Relaxed structures: P63/mmc Hf(10-10) on Pmn21 Cu3AsS4(110)

4 cells of Hf(10-10) on 1 of Cu3AsS4(110), with [1-210] along [001]; the film is strained by −3.2% and −4.0% in the plane and +3.1% along its normal. The learned potential PET-MAD placed the film on the substrate, for up to three pairs of terminations. DFT then relaxed up to 6 Å on each side of the interface, with the rest of the substrate held and the rest of the film rigid, and the same atoms of each slab alone.

The interface (As10Cu30Hf40S40), relaxed in r2SCAN+rVV10:
120
Lattice="6.1074 0 0 0 9.7234 0 0 0 50.4" pbc="T T F"
S 3.785 2.035 6.71
S 0.773 4.373 7.182
Cu 5.856 2.414 7.37
Cu 2.853 3.802 7.671
S 3.757 8.398 7.844
S 0.78 0.653 8.213
As 3.045 0.705 8.312
Cu 5.821 8.487 8.553
As 0.02 4.949 9.173
S 3.888 5.043 9.15
S 0.856 6.981 9.631
Cu 3.115 7.124 9.584
Cu 6.067 1.437 10.212
S 3.796 1.427 10.326
S 0.765 3.526 10.725
Cu 3.044 3.56 10.689
S 3.849 7.721 11.622
Cu 6.103 7.721 11.612
S 0.753 0.115 11.932
Cu 3.01 0.062 11.965
Cu 6.064 4.267 12.72
S 3.807 4.242 12.776
S 0.817 6.306 13.19
As 3.055 6.324 13.17
As 0.002 0.792 13.939
S 3.871 0.81 13.919
S 0.753 2.874 14.333
Cu 3.01 2.849 14.389
Cu 6.064 7.054 15.145
S 3.807 7.001 15.177
S 0.779 9.144 15.516
Cu 3.048 9.139 15.521
S 3.833 3.506 16.408
Cu 6.101 3.51 16.403
S 0.753 5.648 16.747
Cu 3.01 5.596 16.78
Cu 6.064 0.077 17.535
S 3.807 0.052 17.591
S 0.817 2.116 18.005
As 3.055 2.134 17.985
S 3.871 6.344 18.734
As 0.002 6.326 18.754
S 0.753 8.408 19.148
Cu 3.01 8.383 19.204
S 3.807 2.811 19.993
Cu 6.064 2.864 19.96
Cu 3.048 4.95 20.336
S 0.779 4.954 20.331
S 3.833 9.039 21.223
Cu 6.101 9.043 21.218
Cu 3.01 1.406 21.595
S 0.753 1.459 21.562
Cu 6.064 5.611 22.35
S 3.807 5.585 22.407
S 0.817 7.65 22.82
As 3.055 7.667 22.8
S 3.871 2.154 23.549
As 0.002 2.136 23.57
S 0.753 4.218 23.963
Cu 3.01 4.193 24.02
S 3.823 8.393 24.838
Cu 6.059 8.363 24.802
S 0.79 0.762 25.157
Cu 3.062 0.804 25.205
Cu 5.925 5.21 25.66
S 3.724 4.975 26.046
S 0.702 7.06 26.51
Cu 2.935 7.067 26.494
Cu 0.062 1.633 27.103
S 3.937 1.685 27.166
Cu 2.674 9.674 27.656
As 3.388 3.796 27.917
Cu 0.409 5.568 28.108
S 1.007 3.378 28.152
S 3.838 7.965 28.593
S 0.614 9.645 28.574
Hf 4.019 5.779 29.733
Cu 0.521 1.679 29.936
As 0.504 6.712 30.191
Hf 2.246 8.822 30.359
Hf 0.878 4.216 30.533
Hf 5.39 8.954 30.636
S 3.649 0.975 30.987
S 3.094 4.337 31.715
Hf 5.033 2.65 32.117
Hf 1.797 1.934 32.386
Hf 5.059 6.341 32.425
Hf 2.089 6.649 32.403
Hf 3.638 9.193 33.435
Hf 0.618 9.102 33.736
Hf 0.564 4.275 34.062
Hf 3.639 4.316 34.29
Hf 5.226 1.819 35.093
Hf 2.165 1.786 35.243
Hf 2.137 6.811 35.258
Hf 5.183 6.82 35.256
Hf 2.142 4.314 36.942
Hf 5.196 4.314 36.942
Hf 2.142 9.176 36.942
Hf 5.196 9.176 36.942
Hf 0.614 1.883 38.027
Hf 3.668 1.883 38.027
Hf 0.614 6.745 38.027
Hf 3.668 6.745 38.027
Hf 0.615 4.317 39.757
Hf 3.668 4.317 39.757
Hf 0.615 9.179 39.757
Hf 3.668 9.179 39.757
Hf 2.136 1.887 40.897
Hf 5.19 1.887 40.897
Hf 2.136 6.749 40.897
Hf 5.19 6.749 40.897
Hf 2.137 4.319 42.613
Hf 5.19 4.319 42.613
Hf 2.137 9.181 42.613
Hf 5.19 9.181 42.613
Hf 0.607 1.892 43.663
Hf 3.661 1.892 43.663
Hf 0.607 6.754 43.663
Hf 3.661 6.754 43.663

The strained slab of P63/mmc Hf(10-10) alone (Hf40), relaxed in r2SCAN+rVV10:
40
Lattice="6.1074 0 0 0 9.7234 0 0 0 25.6" pbc="T T F"
Hf 1.793 4.535 6.632
Hf 4.846 4.533 6.631
Hf 1.792 9.396 6.631
Hf 4.846 9.395 6.632
Hf 0.266 2.104 7.645
Hf 3.32 2.102 7.65
Hf 0.267 6.965 7.65
Hf 3.32 6.963 7.646
Hf 0.266 4.533 9.4
Hf 3.32 4.534 9.401
Hf 0.266 9.396 9.399
Hf 3.32 9.394 9.4
Hf 1.793 2.102 10.518
Hf 4.846 2.102 10.518
Hf 1.792 6.964 10.518
Hf 4.847 6.964 10.518
Hf 1.794 4.533 12.262
Hf 4.847 4.533 12.262
Hf 1.794 9.394 12.262
Hf 4.847 9.394 12.262
Hf 0.266 2.102 13.347
Hf 3.319 2.102 13.347
Hf 0.266 6.964 13.347
Hf 3.319 6.964 13.347
Hf 0.266 4.536 15.077
Hf 3.32 4.536 15.077
Hf 0.266 9.397 15.077
Hf 3.32 9.397 15.077
Hf 1.788 2.106 16.217
Hf 4.842 2.106 16.217
Hf 1.788 6.968 16.217
Hf 4.842 6.968 16.217
Hf 1.788 4.538 17.933
Hf 4.842 4.538 17.933
Hf 1.788 9.399 17.933
Hf 4.842 9.399 17.933
Hf 0.259 2.11 18.983
Hf 3.312 2.11 18.983
Hf 0.259 6.972 18.983
Hf 3.312 6.972 18.983
